Crystal record: Cu2AlBS4 (P1)

This crystal was derived from Cu2AlBS4 (I-4; itself a constructed crystal) by rearranging the Al and Cu atoms into a pattern of space group P1.

Structure relaxed by HSE06 in the program VASP. Relaxed separately: r2SCAN (VASP) and the machine-learned potential SevenNet-0.

Computing times, on virtual CPUs of a shared Intel Xeon server
Method | k-points | One run
HSE06 (VASP) | 2×2×2 | 6.6 min on 12 CPUs
r2SCAN (VASP) | 4×4×3 | 4.5 min on 8 CPUs
DSH (VASP) | 2×2×2 | 5 min on 8 CPUs
SevenNet-0 | n/a | under 1 s on 1 CPU
One run is the wall time to compute the 16-atom cell from scratch, at fixed geometry with those k-points, plus any analysis of its bands, orbitals and charges, which differs between methods. One run of DSH (VASP) leaves out the run for its permittivity. Semilocal runs correct the energies, forces and stresses of HSE06 (VASP) for a coarse k-mesh, and a single run's time leaves them out.

The formation energy's elemental references include the S8 molecule. Optical values are for the mean permittivity over polarisations, from direct transitions, broadened by 0.1 eV or more, and lack excitons, local fields and phonons. They have a k-mesh of their own (6×6×4), which can leave them a few per cent off. For HSE06 they come from its own bands, often on a coarser mesh. The onset of absorption is not the band gap. In tests on known crystals, it was typically 23% too low in PBEsol and 8% too low in r2SCAN, but 9% too high with the hybrid HSE06. In tests on transparent crystals, the index at 589 nm was typically 11% too high in PBEsol and 6% too high in r2SCAN, and 3 or 4% off with the hybrid HSE06. The HSE06 k-mesh is coarse, which can put its gap about 0.1 eV off.

The crystal is triclinic (P1). Its primitive cell in POSCAR format:
Cu2AlBS4
1.0
-2.5299 2.541 -5.0796
2.5372 -2.532 -5.0787
-5.0692 -5.0751 0.0088
B Al Cu S
2 2 4 8
Direct
0.0278 0.4999 0.7496
0.4791 0.9929 0.2553
0.49 0.5091 0.0043
0.4897 0.009 0.7365
0.0061 0.9962 0.4998
0.0082 0.0012 0.9978
0.4943 0.4948 0.5011
0.0071 0.4926 0.26
0.1118 0.6161 0.9751
0.6157 0.104 0.4629
0.106 0.1731 0.7483
0.6085 0.663 0.2499
0.1107 0.6154 0.5363
0.6147 0.1169 0.0196
0.6641 0.6121 0.7541
0.1664 0.1036 0.2495

Property | HSE06 | r2SCAN | SevenNet-0
Band gap (eV) | 1.87 | 1.24 | n/a
Formation energy (eV/atom) | −0.634 | −0.649 | −0.530
Volume per atom (Å³) | 16.33 | 16.33 | 16.42
Onset of strong absorption (10 per μm), in eV | 3.55 | 2.56 | n/a
Reflectance at 589 nm (%) | 20.3 | 25.3 | n/a
Refractive index at 589 nm | 2.64 | 2.99 | n/a

In HSE06 the gap is direct in this ordered cell; the valence edge is mainly Cu d and S p.

At 0 K, SevenNet-0 finds no imaginary vibration in a supercell of 64 atoms. In HSE06 another ordering, of space group C2, lies 72 meV/atom lower.